Relaxed point defects in Nd3S2Br5 (Pnma)

Each is one defect in a periodic cell, named by the atoms that it adds and removes. Nearby atoms may have rearranged, and its site needn't be the most stable one. Unless it was free, the lattice is the bulk crystal's, which may come from another functional.

One interstitial H atom (Br40HNd24S16, charge +1), loosely relaxed in HSE06:
81
Lattice="-7.2172 0 6.8323 -7.2172 0 -6.8323 0 -22.4695 0" pbc="T T T"
Br -7.007 -8.599 -5.836
Br -7.035 -2.729 -5.789
S -8.393 -18.566 -4.762
S -8.363 -15.132 -4.728
Br -8.474 -22.007 -4.556
Br -8.473 -11.718 -4.561
Br -8.437 -5.734 -4.36
Nd -6.314 -20.168 -3.76
Nd -6.153 -13.379 -3.849
H -8.435 -15.105 -3.381
Nd -8.063 -8.867 -3.08
Nd -3.926 -5.628 -3.053
Nd -11.142 -5.634 -3.047
Nd -8.056 -2.328 -3.044
Br -5.93 -16.953 -2.496
Br -11.017 -19.754 -2.379
Br -3.704 -19.805 -2.385
Br -3.713 -13.951 -2.361
Br -10.951 -13.905 -2.426
Br -5.878 -10.744 -2.322
Br -5.92 -0.46 -2.263
S -5.997 -7.31 -2.076
S -5.992 -3.923 -2.086
S -9.591 -7.304 -1.362
S -2.374 -7.338 -1.377
S -2.382 -3.951 -1.357
S -9.595 -3.922 -1.372
Br -7.336 -13.938 -1.168
Br -9.492 -10.765 -1.167
Br -9.564 -0.468 -1.168
Br -2.284 -0.485 -1.155
Br -2.367 -10.788 -1.102
Br -7.39 -19.812 -1.031
Br -9.563 -16.807 -0.995
Br -2.326 -16.868 -0.847
Nd -11.64 -8.892 -0.412
Nd -7.525 -5.61 -0.394
Nd -11.674 -2.371 -0.375
Nd -4.431 -2.344 -0.403
Nd -4.46 -8.845 -0.349
Nd -9.891 -13.597 0.319
Nd -9.938 -20.232 0.384
Nd -2.694 -20.199 0.363
Nd -13.99 -16.961 0.39
Nd -6.872 -16.912 0.363
Nd -2.847 -13.45 0.399
Br -4.808 -5.71 0.9
Br -12.027 -5.638 0.893
Br -7.063 -8.574 1.029
Br -6.998 -2.717 1.015
Br -4.839 -22.053 1.146
Br -12.005 -11.686 1.085
Br -12.114 -22.026 1.152
Br -4.987 -11.718 1.166
S -4.829 -18.634 1.327
S -11.967 -18.587 1.358
S -11.973 -15.164 1.369
S -4.812 -15.18 1.359
S -8.385 -15.196 2.029
S -8.395 -18.604 2.054
Br -8.497 -22.075 2.242
Br -8.504 -11.774 2.294
Br -3.459 -8.619 2.411
Br -10.626 -8.544 2.36
Br -3.403 -2.757 2.351
Br -10.662 -2.702 2.383
Br -8.431 -5.584 2.484
Nd -6.354 -20.26 3.011
Nd -3.367 -16.99 2.997
Nd -10.431 -16.894 3.049
Nd -6.365 -13.619 3.119
Nd -8.06 -8.942 3.783
Nd -8.063 -2.395 3.765
Br -5.994 -16.764 4.351
Br -5.933 -0.498 4.545
Br -5.954 -10.824 4.591
S -5.997 -7.341 4.729
S -5.991 -3.946 4.758
Br -7.323 -19.781 5.792
Br -7.405 -13.942 5.969
Nd -7.521 -5.653 6.431

One interstitial H atom (Br40HNd24S16, atomic moments summing to 0.5 μB), loosely relaxed in HSE06:
81
Lattice="-7.2172 0 6.8323 -7.2172 0 -6.8323 0 -22.4695 0" pbc="T T T"
Nd -6.878 -16.854 -6.442
Br -7.112 -8.59 -5.944
Br -7.039 -2.697 -5.743
S -8.414 -18.55 -4.76
S -8.409 -15.155 -4.77
Br -8.522 -11.713 -4.594
Br -8.477 -21.997 -4.524
Br -8.437 -5.718 -4.329
Nd -6.337 -20.125 -3.767
Nd -6.354 -13.543 -3.805
H -6.126 -8.034 -3.366
Nd -8.153 -8.876 -3.13
Nd -11.166 -5.587 -3.025
Nd -3.877 -5.546 -3.039
Nd -8.06 -2.292 -2.989
Br -5.968 -16.847 -2.483
Br -10.967 -19.779 -2.372
Br -3.756 -19.76 -2.355
Br -10.992 -13.928 -2.395
Br -3.768 -13.904 -2.411
Br -5.958 -10.738 -2.304
Br -5.912 -0.46 -2.217
S -5.924 -7.303 -2.079
S -6.01 -3.925 -2.054
S -9.655 -7.304 -1.357
S -2.416 -7.31 -1.37
S -9.612 -3.904 -1.333
S -2.374 -3.899 -1.328
Br -9.561 -10.774 -1.167
Br -2.299 -10.793 -1.211
Br -7.386 -13.91 -1.05
Br -9.545 -0.45 -1.101
Br -2.34 -0.466 -1.094
Br -7.383 -19.777 -1.02
Br -9.592 -16.839 -0.919
Br -2.373 -16.795 -0.92
Nd -4.428 -8.989 -0.4
Nd -11.704 -8.913 -0.418
Nd -7.569 -5.646 -0.405
Nd -4.476 -2.362 -0.322
Nd -11.687 -2.329 -0.349
Nd -2.734 -13.596 0.348
Nd -2.75 -20.158 0.407
Nd -9.961 -20.136 0.395
Nd -6.882 -16.844 0.388
Nd -9.968 -13.548 0.359
Br -12.068 -5.613 0.938
Br -4.849 -5.503 0.94
Br -7.024 -8.52 0.967
Br -12.121 -11.694 1.125
Br -4.873 -11.713 1.1
Br -7.072 -2.654 1.062
Br -12.094 -22.001 1.191
Br -4.888 -22.003 1.199
S -12.029 -15.145 1.346
S -12.022 -18.545 1.363
S -4.804 -18.543 1.354
S -4.811 -15.151 1.353
S -8.415 -18.536 2.072
S -8.416 -15.134 2.058
Br -8.485 -11.681 2.223
Br -8.493 -21.975 2.319
Br -10.692 -8.547 2.361
Br -3.522 -8.542 2.357
Br -10.642 -2.687 2.407
Br -3.41 -2.674 2.424
Br -8.433 -5.651 2.471
Nd -10.482 -16.831 3.028
Nd -3.263 -16.847 3.032
Nd -6.351 -13.541 3.021
Nd -6.34 -20.108 3.066
Nd -8.085 -8.869 3.748
Nd -8.065 -2.279 3.828
Br -5.971 -16.883 4.346
Br -5.938 -10.752 4.5
Br -5.924 -0.443 4.612
S -6.014 -7.291 4.726
S -6.018 -3.899 4.789
Br -7.399 -19.774 5.815
Br -7.364 -13.912 5.779
Nd -7.543 -5.64 6.446

One interstitial H atom (Br40HNd24S16, charge -1), relaxed in HSE06:
81
Lattice="-7.2172 0 6.8323 -7.2172 0 -6.8323 0 -22.4695 0" pbc="T T T"
Nd -6.855 -16.905 -6.488
Br -7.073 -8.593 -5.81
Br -7.026 -2.757 -5.764
S -8.417 -18.607 -4.866
S -8.42 -15.227 -4.789
Br -8.48 -11.752 -4.58
Br -8.505 -22.048 -4.512
Br -8.469 -5.669 -4.34
Nd -6.302 -20.194 -3.945
Nd -6.354 -13.638 -3.798
Nd -8.099 -8.931 -3.058
Nd -3.964 -5.662 -3.025
Nd -11.177 -5.624 -3.011
Nd -8.063 -2.343 -3.021
Br -5.963 -16.596 -2.522
Br -10.945 -13.801 -2.47
Br -3.721 -13.81 -2.466
Br -11.071 -19.717 -2.354
Br -3.859 -19.697 -2.335
Br -5.925 -10.759 -2.322
Br -5.888 -0.502 -2.281
S -6.03 -7.344 -2.054
S -6.037 -3.962 -2.046
Br -7.484 -19.468 -1.403
S -9.634 -7.335 -1.358
S -2.422 -7.35 -1.348
S -2.437 -3.977 -1.324
S -9.628 -3.936 -1.331
Br -2.296 -10.775 -1.144
Br -9.523 -10.743 -1.14
Br -9.453 -0.504 -1.101
Br -2.363 -16.695 -0.969
Br -9.597 -16.627 -0.968
Br -7.334 -13.801 -1.01
Br -2.303 -0.592 -0.928
Nd -4.473 -8.977 -0.4
Nd -11.7 -8.928 -0.369
Nd -7.572 -5.653 -0.378
Nd -11.695 -2.316 -0.383
Nd -4.512 -2.399 -0.314
Nd -2.733 -13.656 0.332
Nd -9.958 -13.592 0.302
Nd -9.648 -20.273 0.435
Nd -2.777 -20.218 0.369
Nd -6.898 -16.839 0.359
Br -12.072 -5.729 0.923
Br -4.867 -5.571 0.943
Br -12.085 -22.039 1.027
H -7.59 -20.629 0.964
Br -7.03 -8.556 1.035
Br -4.897 -22.125 1.127
Br -12.08 -11.716 1.12
Br -4.851 -11.744 1.114
Br -7.1 -2.691 1.084
S -11.974 -18.578 1.303
S -4.86 -18.615 1.277
S -12.039 -15.153 1.281
S -4.808 -15.205 1.335
S -8.424 -15.134 2.032
S -8.456 -18.442 2.111
Br -8.455 -11.705 2.251
Br -10.671 -8.589 2.396
Br -3.46 -8.553 2.358
Br -10.702 -2.81 2.382
Br -3.44 -2.728 2.438
Br -8.466 -5.679 2.5
Br -8.884 -22.158 2.685
Nd -6.549 -20.303 2.815
Nd -3.29 -16.965 2.994
Nd -10.52 -16.816 2.984
Nd -6.339 -13.612 3.046
Nd -8.087 -8.94 3.784
Nd -8.137 -2.359 3.844
Br -5.966 -16.679 4.325
Br -5.904 -10.747 4.526
Br -5.95 -0.519 4.545
S -6.025 -7.335 4.763
S -6.028 -3.946 4.797
Br -7.488 -19.751 5.669
Br -7.35 -13.832 5.813
Nd -7.561 -5.662 6.449

Zr in place of one Nd atom (Br40Nd23S16Zr, charge +1), relaxed in r2SCAN+rVV10:
80
Lattice="-7.2172 0 6.8323 -7.2172 0 -6.8323 0 -22.4695 0" pbc="T T T"
Zr -6.869 -16.842 -6.341
Br -7.082 -8.602 -5.815
Br -7.083 -2.631 -5.816
S -8.322 -18.442 -4.853
S -8.323 -15.256 -4.842
Br -8.569 -21.937 -4.544
Br -8.564 -11.758 -4.54
Br -8.437 -5.618 -4.336
Nd -6.362 -20.151 -3.79
Nd -6.359 -13.543 -3.786
Nd -8.089 -8.923 -3.045
Nd -11.165 -5.617 -3.042
Nd -3.948 -5.618 -3.035
Nd -8.09 -2.311 -3.047
Br -3.732 -19.736 -2.474
Br -5.962 -16.858 -2.454
Br -3.736 -13.973 -2.461
Br -10.921 -19.746 -2.443
Br -10.909 -13.944 -2.443
Br -5.916 -10.815 -2.305
Br -5.919 -0.417 -2.311
S -6.017 -7.33 -2.089
S -6.017 -3.904 -2.092
S -9.621 -7.325 -1.33
S -2.403 -7.334 -1.33
S -9.622 -3.907 -1.33
S -2.404 -3.904 -1.33
Br -9.532 -10.819 -1.128
Br -2.316 -10.829 -1.141
Br -9.54 -0.41 -1.14
Br -2.309 -0.407 -1.149
Br -7.364 -19.773 -1.015
Br -7.355 -13.934 -1.011
Br -2.185 -16.851 -0.892
Br -9.608 -16.848 -0.87
Nd -11.687 -8.914 -0.367
Nd -4.474 -8.927 -0.372
Nd -7.544 -5.616 -0.379
Nd -11.689 -2.319 -0.369
Nd -4.472 -2.305 -0.379
Nd -9.972 -20.127 0.348
Nd -2.735 -20.131 0.32
Nd -9.965 -13.575 0.35
Nd -2.743 -13.567 0.334
Nd -6.883 -16.855 0.406
Br -12.048 -5.617 0.909
Br -4.818 -5.619 0.904
Br -7.077 -8.571 1.014
Br -7.074 -2.663 1.009
Br -12.139 -21.962 1.128
Br -4.916 -21.992 1.085
Br -12.131 -11.736 1.134
Br -4.925 -11.713 1.099
S -12.176 -18.454 1.246
S -12.174 -15.241 1.254
S -4.805 -18.538 1.378
S -4.809 -15.17 1.383
S -8.428 -18.554 2.105
S -8.427 -15.153 2.108
Br -8.544 -22.014 2.255
Br -8.538 -11.698 2.267
Br -10.696 -8.575 2.405
Br -3.474 -8.583 2.403
Br -10.7 -2.658 2.404
Br -3.474 -2.652 2.399
Br -8.442 -5.614 2.502
Nd -6.355 -20.212 3.039
Nd -10.505 -16.852 3.024
Nd -3.274 -16.852 3.085
Nd -6.353 -13.506 3.059
Nd -8.088 -8.926 3.781
Nd -8.089 -2.316 3.776
Br -5.904 -10.808 4.544
Br -5.904 -0.43 4.531
Br -5.977 -16.837 4.66
S -6.016 -7.329 4.744
S -6.016 -3.907 4.745
Br -7.345 -19.794 5.811
Br -7.344 -13.902 5.836
Nd -7.552 -5.618 6.449

Zr in place of one Nd atom (Br40Nd23S16Zr, charge -1, atomic moments summing to 1.3 μB), loosely relaxed in r2SCAN+rVV10:
80
Lattice="-7.2172 0 6.8323 -7.2172 0 -6.8323 0 -22.4695 0" pbc="T T T"
Zr -6.878 -16.773 -6.278
Br -7.072 -8.569 -5.812
Br -7.074 -2.659 -5.818
S -8.384 -18.455 -4.797
S -8.421 -15.22 -4.749
Br -8.522 -21.972 -4.569
Br -8.514 -11.719 -4.555
Br -8.448 -5.61 -4.342
Nd -6.368 -20.043 -3.85
Nd -6.36 -13.666 -3.849
Nd -8.085 -8.969 -3.042
Nd -11.168 -5.619 -3.032
Nd -3.956 -5.618 -3.027
Nd -8.09 -2.269 -3.049
Br -10.933 -19.802 -2.452
Br -3.762 -19.767 -2.435
Br -5.973 -16.851 -2.441
Br -10.93 -13.905 -2.43
Br -3.758 -13.944 -2.409
Br -5.894 -10.807 -2.294
Br -5.9 -0.429 -2.312
S -6.026 -7.331 -2.091
S -6.027 -3.904 -2.096
S -9.618 -7.328 -1.338
S -2.408 -7.331 -1.332
S -9.62 -3.906 -1.34
S -2.409 -3.909 -1.333
Br -9.509 -10.794 -1.12
Br -2.294 -10.798 -1.118
Br -9.52 -0.435 -1.139
Br -2.297 -0.442 -1.141
Br -7.379 -19.789 -1.029
Br -7.369 -13.921 -1.021
Br -9.591 -16.86 -0.891
Br -2.254 -16.857 -0.872
Nd -4.483 -8.957 -0.38
Nd -11.688 -8.944 -0.375
Nd -7.548 -5.616 -0.391
Nd -11.691 -2.289 -0.383
Nd -4.481 -2.274 -0.391
Nd -2.709 -20.067 0.34
Nd -10.009 -20.059 0.368
Nd -6.893 -16.853 0.412
Nd -9.984 -13.621 0.384
Nd -2.729 -13.62 0.367
Br -12.049 -5.616 0.915
Br -4.832 -5.622 0.919
Br -7.074 -8.561 1.024
Br -7.072 -2.672 1.013
Br -12.13 -21.999 1.12
Br -4.89 -21.993 1.095
Br -12.119 -11.692 1.136
Br -4.905 -11.709 1.123
S -12.098 -18.47 1.241
S -4.824 -18.543 1.333
S -12.055 -15.208 1.255
S -4.828 -15.163 1.349
S -8.432 -18.543 2.113
S -8.424 -15.164 2.126
Br -8.534 -22.019 2.261
Br -8.523 -11.693 2.295
Br -10.689 -8.555 2.4
Br -3.464 -8.567 2.394
Br -10.697 -2.675 2.395
Br -3.466 -2.669 2.385
Br -8.451 -5.608 2.494
Nd -6.363 -20.155 3.043
Nd -10.523 -16.851 3.034
Nd -3.317 -16.862 3.071
Nd -6.356 -13.575 3.078
Nd -8.094 -8.958 3.792
Nd -8.097 -2.287 3.78
Br -5.954 -16.851 4.502
Br -5.883 -10.787 4.53
Br -5.876 -0.466 4.498
S -6.023 -7.331 4.742
S -6.024 -3.911 4.741
Br -7.36 -19.896 5.769
Br -7.343 -13.86 5.838
Nd -7.553 -5.619 6.443

Zr in place of one Nd atom (Br40Nd23S16Zr, atomic moments summing to 0.7 μB), relaxed in r2SCAN+rVV10:
80
Lattice="-7.2172 0 6.8323 -7.2172 0 -6.8323 0 -22.4695 0" pbc="T T T"
Zr -6.904 -16.946 -6.35
Br -7.07 -8.599 -5.89
Br -7.099 -2.671 -5.766
S -8.332 -15.261 -4.851
S -8.38 -18.494 -4.764
Br -8.56 -11.742 -4.671
Br -8.514 -21.969 -4.447
Br -8.447 -5.688 -4.353
Nd -6.372 -13.57 -3.886
Nd -6.341 -20.064 -3.721
Nd -8.111 -8.908 -3.128
Nd -11.171 -5.6 -3.049
Nd -3.956 -5.608 -3.045
Nd -8.075 -2.25 -2.985
Br -5.973 -16.936 -2.454
Br -3.772 -13.956 -2.496
Br -10.939 -13.92 -2.514
Br -10.902 -19.783 -2.376
Br -5.93 -10.803 -2.427
Br -3.714 -19.748 -2.346
Br -5.895 -0.419 -2.185
S -6.02 -7.333 -2.13
S -6.032 -3.909 -2.083
S -9.635 -7.333 -1.372
S -2.419 -7.332 -1.365
Br -2.295 -10.822 -1.269
S -9.615 -3.915 -1.325
S -2.402 -3.911 -1.327
Br -9.52 -10.82 -1.248
Br -7.356 -13.937 -1.08
Br -9.537 -0.445 -1.026
Br -2.318 -0.444 -1.022
Br -7.389 -19.788 -0.941
Br -9.6 -16.792 -0.886
Br -2.238 -16.774 -0.873
Nd -11.687 -8.972 -0.454
Nd -4.467 -8.999 -0.474
Nd -7.551 -5.644 -0.403
Nd -4.496 -2.352 -0.312
Nd -11.704 -2.349 -0.317
Nd -9.991 -13.664 0.285
Nd -2.703 -13.665 0.265
Nd -9.998 -20.161 0.435
Nd -2.76 -20.171 0.445
Nd -6.894 -16.876 0.407
Br -7.048 -8.571 0.94
Br -12.054 -5.571 0.899
Br -4.831 -5.534 0.897
Br -12.132 -11.743 1.005
Br -4.892 -11.74 0.971
Br -7.111 -2.677 1.067
Br -12.138 -22.014 1.248
Br -4.933 -22.018 1.233
S -12.148 -15.25 1.237
S -12.098 -18.512 1.305
S -4.822 -15.181 1.329
S -4.821 -18.55 1.401
S -8.439 -18.549 2.142
S -8.43 -15.157 2.081
Br -8.548 -11.685 2.139
Br -10.728 -8.579 2.332
Br -3.494 -8.564 2.308
Br -8.529 -21.994 2.386
Br -10.673 -2.685 2.441
Br -8.451 -5.701 2.478
Br -3.45 -2.659 2.452
Nd -10.517 -16.838 3.036
Nd -6.368 -13.493 2.965
Nd -6.347 -20.121 3.15
Nd -3.286 -16.835 3.072
Nd -8.109 -8.891 3.696
Nd -8.087 -2.251 3.845
Br -5.888 -10.756 4.377
Br -5.929 -16.902 4.564
S -6.018 -7.319 4.708
S -6.031 -3.898 4.748
Br -5.911 -0.407 4.66
Br -7.332 -13.826 5.714
Br -7.362 -19.768 5.92
Nd -7.557 -5.637 6.431

Zr in place of one Nd atom (Br40Nd23S16Zr, charge +1), relaxed in HSE06:
80
Lattice="-7.2172 0 6.8323 -7.2172 0 -6.8323 0 -22.4695 0" pbc="T T T"
Zr -6.862 -16.843 -6.331
Br -7.049 -8.594 -5.789
Br -7.05 -2.64 -5.791
S -8.314 -18.44 -4.869
S -8.316 -15.259 -4.858
Br -8.532 -21.901 -4.572
Br -8.531 -11.793 -4.567
Br -8.468 -5.617 -4.355
Nd -6.353 -20.138 -3.791
Nd -6.351 -13.557 -3.787
Nd -8.093 -8.897 -3.039
Nd -11.173 -5.618 -3.031
Nd -3.956 -5.618 -3.027
Nd -8.094 -2.335 -3.042
Br -3.741 -19.715 -2.457
Br -10.941 -19.735 -2.422
Br -5.94 -16.859 -2.436
Br -10.931 -13.96 -2.423
Br -3.743 -13.992 -2.447
Br -5.958 -10.792 -2.293
Br -5.959 -0.44 -2.298
S -6.021 -7.323 -2.065
S -6.022 -3.911 -2.069
S -9.628 -7.317 -1.352
S -2.41 -7.325 -1.353
S -9.628 -3.916 -1.353
S -2.41 -3.911 -1.354
Br -2.347 -10.805 -1.159
Br -9.57 -0.435 -1.153
Br -2.344 -0.432 -1.167
Br -9.562 -10.796 -1.144
Br -7.388 -19.769 -1.036
Br -7.382 -13.936 -1.033
Br -2.176 -16.851 -0.885
Br -9.6 -16.848 -0.87
Nd -11.686 -8.894 -0.377
Nd -4.473 -8.906 -0.38
Nd -7.551 -5.616 -0.387
Nd -11.687 -2.339 -0.38
Nd -4.471 -2.327 -0.386
Nd -9.969 -20.119 0.346
Nd -2.738 -20.122 0.323
Nd -9.962 -13.583 0.348
Nd -2.743 -13.577 0.334
Nd -6.877 -16.852 0.415
Br -12.072 -5.618 0.927
Br -4.841 -5.62 0.922
Br -7.047 -8.563 1.038
Br -7.045 -2.671 1.032
Br -4.883 -21.966 1.106
Br -4.885 -11.74 1.12
Br -12.105 -21.93 1.153
Br -12.095 -11.769 1.16
S -12.168 -18.449 1.269
S -12.165 -15.247 1.275
S -4.798 -18.532 1.401
S -4.797 -15.175 1.408
S -8.433 -18.55 2.074
S -8.434 -15.156 2.079
Br -8.513 -21.99 2.225
Br -8.51 -11.719 2.239
Br -10.674 -8.563 2.381
Br -3.453 -8.57 2.379
Br -10.678 -2.669 2.379
Br -3.453 -2.666 2.374
Br -8.47 -5.612 2.483
Nd -6.358 -20.2 3.035
Nd -10.501 -16.853 3.021
Nd -6.357 -13.515 3.05
Nd -3.267 -16.855 3.085
Nd -8.089 -8.9 3.786
Nd -8.091 -2.339 3.78
Br -5.944 -0.453 4.54
Br -5.944 -10.784 4.551
Br -5.937 -16.837 4.702
S -6.021 -7.322 4.768
S -6.022 -3.914 4.768
Br -7.372 -19.807 5.795
Br -7.37 -13.894 5.817
Nd -7.559 -5.618 6.44

Zr in place of one Nd atom (Br40Nd23S16Zr, atomic moments summing to 0.7 μB), relaxed in HSE06:
80
Lattice="-7.2172 0 6.8323 -7.2172 0 -6.8323 0 -22.4695 0" pbc="T T T"
Zr -6.902 -16.939 -6.343
Br -7.038 -8.584 -5.866
Br -7.065 -2.668 -5.74
S -8.335 -15.257 -4.865
S -8.379 -18.494 -4.779
Br -8.516 -11.776 -4.69
Br -8.481 -21.949 -4.461
Br -8.476 -5.688 -4.376
Nd -6.364 -13.589 -3.889
Nd -6.334 -20.047 -3.727
Nd -8.112 -8.88 -3.122
Nd -11.176 -5.599 -3.044
Nd -3.962 -5.608 -3.042
Nd -8.082 -2.284 -2.979
Br -3.781 -13.983 -2.48
Br -10.953 -13.935 -2.492
Br -10.924 -19.783 -2.351
Br -5.956 -16.937 -2.437
Br -5.967 -10.779 -2.404
Br -3.724 -19.746 -2.327
Br -5.942 -0.451 -2.165
S -6.018 -7.326 -2.104
S -6.031 -3.914 -2.055
S -9.647 -7.324 -1.394
S -2.429 -7.326 -1.39
Br -9.555 -10.788 -1.277
Br -2.326 -10.793 -1.299
S -9.63 -3.921 -1.342
S -2.414 -3.918 -1.347
Br -7.383 -13.942 -1.103
Br -9.566 -0.465 -1.051
Br -7.411 -19.778 -0.964
Br -2.351 -0.464 -1.046
Br -9.6 -16.791 -0.89
Br -2.223 -16.767 -0.882
Nd -11.686 -8.955 -0.461
Nd -4.465 -8.98 -0.476
Nd -7.561 -5.644 -0.41
Nd -11.701 -2.365 -0.323
Nd -4.492 -2.369 -0.317
Nd -9.986 -13.671 0.29
Nd -2.71 -13.673 0.271
Nd -2.758 -20.158 0.449
Nd -9.994 -20.148 0.442
Nd -6.892 -16.876 0.415
Br -12.076 -5.562 0.91
Br -4.852 -5.527 0.911
Br -12.097 -11.77 1.025
Br -4.859 -11.76 0.989
Br -7.024 -8.561 0.962
Br -7.076 -2.67 1.091
Br -12.101 -21.984 1.269
Br -4.893 -21.992 1.255
S -12.085 -18.508 1.324
S -12.125 -15.254 1.26
S -4.818 -15.187 1.346
S -4.812 -18.548 1.414
S -8.44 -18.547 2.118
S -8.431 -15.163 2.059
Br -8.508 -11.712 2.121
Br -10.702 -8.571 2.308
Br -3.473 -8.56 2.289
Br -8.494 -21.978 2.371
Br -10.656 -2.692 2.421
Br -3.433 -2.671 2.429
Br -8.48 -5.704 2.458
Nd -10.513 -16.843 3.032
Nd -6.365 -13.507 2.957
Nd -6.346 -20.104 3.137
Nd -3.286 -16.836 3.064
Nd -8.107 -8.867 3.701
Nd -8.088 -2.281 3.851
Br -5.931 -10.739 4.405
Br -5.905 -16.913 4.583
S -6.017 -7.312 4.733
Br -5.948 -0.436 4.673
S -6.03 -3.905 4.778
Br -7.372 -13.831 5.684
Br -7.387 -19.756 5.893
Nd -7.567 -5.638 6.421

Zr in place of one Nd atom (Br40Nd23S16Zr, charge -1, atomic moments summing to 1.3 μB), relaxed in HSE06:
80
Lattice="-7.2172 0 6.8323 -7.2172 0 -6.8323 0 -22.4695 0" pbc="T T T"
Zr -6.888 -16.572 -6.228
Br -7.049 -8.543 -5.8
Br -7.05 -2.686 -5.805
S -8.379 -18.43 -4.832
S -8.5 -15.175 -4.683
Br -8.454 -21.948 -4.622
Br -8.435 -11.713 -4.607
Br -8.464 -5.62 -4.357
Nd -6.371 -20.002 -3.857
Nd -6.356 -13.723 -3.877
Nd -8.078 -8.936 -3.041
Nd -11.172 -5.626 -3.036
Nd -3.959 -5.62 -3.033
Nd -8.09 -2.306 -3.046
Br -10.966 -19.818 -2.432
Br -3.782 -19.758 -2.414
Br -5.962 -16.85 -2.444
Br -3.774 -13.953 -2.354
Br -10.991 -13.909 -2.352
Br -5.951 -0.476 -2.268
Br -5.94 -10.755 -2.232
S -6.026 -7.312 -2.071
S -6.028 -3.925 -2.078
S -9.625 -7.321 -1.361
S -2.414 -7.318 -1.358
S -9.63 -3.926 -1.366
S -2.416 -3.932 -1.362
Br -9.546 -10.762 -1.172
Br -2.342 -10.763 -1.173
Br -9.562 -0.475 -1.194
Br -2.345 -0.492 -1.217
Br -7.409 -19.781 -1.054
Br -7.39 -13.934 -1.043
Br -9.571 -16.878 -0.911
Br -2.247 -16.866 -0.887
Nd -11.687 -8.925 -0.382
Nd -4.485 -8.922 -0.389
Nd -7.558 -5.616 -0.402
Nd -11.691 -2.315 -0.401
Nd -4.479 -2.304 -0.406
Nd -2.699 -20.048 0.343
Nd -10.025 -20.026 0.367
Nd -6.892 -16.851 0.41
Nd -9.948 -13.594 0.404
Nd -2.764 -13.614 0.407
Br -12.066 -5.626 0.916
Br -4.853 -5.633 0.919
Br -7.056 -8.542 1.042
Br -7.051 -2.704 1.023
Br -12.082 -21.959 1.147
Br -4.819 -21.983 1.122
Br -12.061 -11.7 1.165
Br -4.862 -11.715 1.189
S -4.827 -18.543 1.339
S -12.098 -18.431 1.285
S -11.969 -15.193 1.312
S -4.839 -15.162 1.383
S -8.428 -18.537 2.081
S -8.406 -15.162 2.114
Br -8.479 -22.004 2.191
Br -8.454 -11.707 2.266
Br -10.667 -8.542 2.377
Br -3.442 -8.549 2.374
Br -10.679 -2.694 2.363
Br -3.441 -2.7 2.356
Br -8.469 -5.615 2.476
Nd -6.365 -20.15 3.026
Nd -10.484 -16.853 3.068
Nd -3.336 -16.884 3.066
Nd -6.352 -13.606 3.101
Nd -8.095 -8.924 3.797
Nd -8.101 -2.328 3.774
Br -5.947 -16.88 4.485
Br -5.913 -0.525 4.508
Br -5.947 -10.767 4.583
S -6.022 -7.325 4.763
S -6.024 -3.936 4.76
Br -7.413 -19.955 5.707
Br -7.351 -13.941 5.902
Nd -7.558 -5.622 6.434

Hf in place of one Nd atom (Br40HfNd23S16, charge -1, atomic moments summing to 1.2 μB), relaxed in r2SCAN+rVV10:
80
Lattice="-7.2172 0 6.8323 -7.2172 0 -6.8323 0 -22.4695 0" pbc="T T T"
Hf -6.859 -17.062 -6.243
Br -7.074 -8.605 -5.878
Br -7.092 -2.679 -5.769
S -8.323 -15.307 -4.858
S -8.434 -18.476 -4.739
Br -8.549 -11.761 -4.657
Br -8.502 -21.971 -4.473
Br -8.454 -5.685 -4.36
Nd -6.38 -13.626 -3.892
Nd -6.343 -19.99 -3.809
Nd -8.115 -8.929 -3.112
Nd -11.173 -5.6 -3.046
Nd -3.96 -5.615 -3.044
Nd -8.078 -2.244 -2.988
Br -10.942 -13.899 -2.517
Br -3.772 -13.948 -2.507
Br -10.92 -19.773 -2.369
Br -5.961 -16.901 -2.418
Br -5.925 -10.805 -2.417
Br -3.735 -19.745 -2.344
Br -5.893 -0.426 -2.203
S -6.024 -7.335 -2.124
S -6.03 -3.913 -2.083
S -9.643 -7.331 -1.366
S -2.428 -7.329 -1.357
S -9.625 -3.913 -1.325
S -2.415 -3.911 -1.327
Br -9.514 -10.804 -1.231
Br -2.294 -10.8 -1.248
Br -7.367 -13.919 -1.072
Br -9.526 -0.446 -1.054
Br -7.386 -19.777 -0.976
Br -2.309 -0.447 -1.031
Br -9.589 -16.781 -0.886
Br -2.158 -16.78 -0.892
Nd -4.475 -9.007 -0.465
Nd -11.69 -8.983 -0.442
Nd -7.558 -5.642 -0.408
Nd -11.7 -2.317 -0.327
Nd -4.502 -2.327 -0.329
Nd -10.018 -13.729 0.319
Nd -2.675 -13.713 0.265
Nd -2.765 -20.133 0.441
Nd -6.894 -16.877 0.427
Nd -9.979 -20.123 0.458
Br -12.058 -5.591 0.898
Br -4.838 -5.547 0.899
Br -12.128 -11.749 1.024
Br -4.867 -11.75 0.969
Br -7.054 -8.569 0.952
Br -7.107 -2.685 1.063
Br -12.124 -22.026 1.228
Br -4.928 -22.012 1.217
S -12.056 -18.501 1.224
S -12.19 -15.273 1.167
S -4.82 -15.187 1.316
S -4.832 -18.548 1.403
S -8.426 -15.172 2.107
S -8.42 -18.541 2.175
Br -8.548 -11.674 2.153
Br -10.726 -8.576 2.345
Br -3.489 -8.564 2.313
Br -8.523 -22.013 2.384
Br -10.677 -2.696 2.431
Br -3.452 -2.663 2.437
Br -8.456 -5.695 2.474
Nd -10.543 -16.845 2.996
Nd -6.372 -13.5 2.953
Nd -6.353 -20.113 3.145
Nd -3.322 -16.823 3.09
Nd -8.11 -8.911 3.712
Nd -8.093 -2.252 3.844
Br -5.858 -10.732 4.367
Br -5.956 -16.866 4.645
Br -5.906 -0.418 4.638
S -6.018 -7.316 4.719
S -6.026 -3.896 4.753
Br -7.348 -13.724 5.677
Br -7.359 -19.778 5.937
Nd -7.562 -5.634 6.428
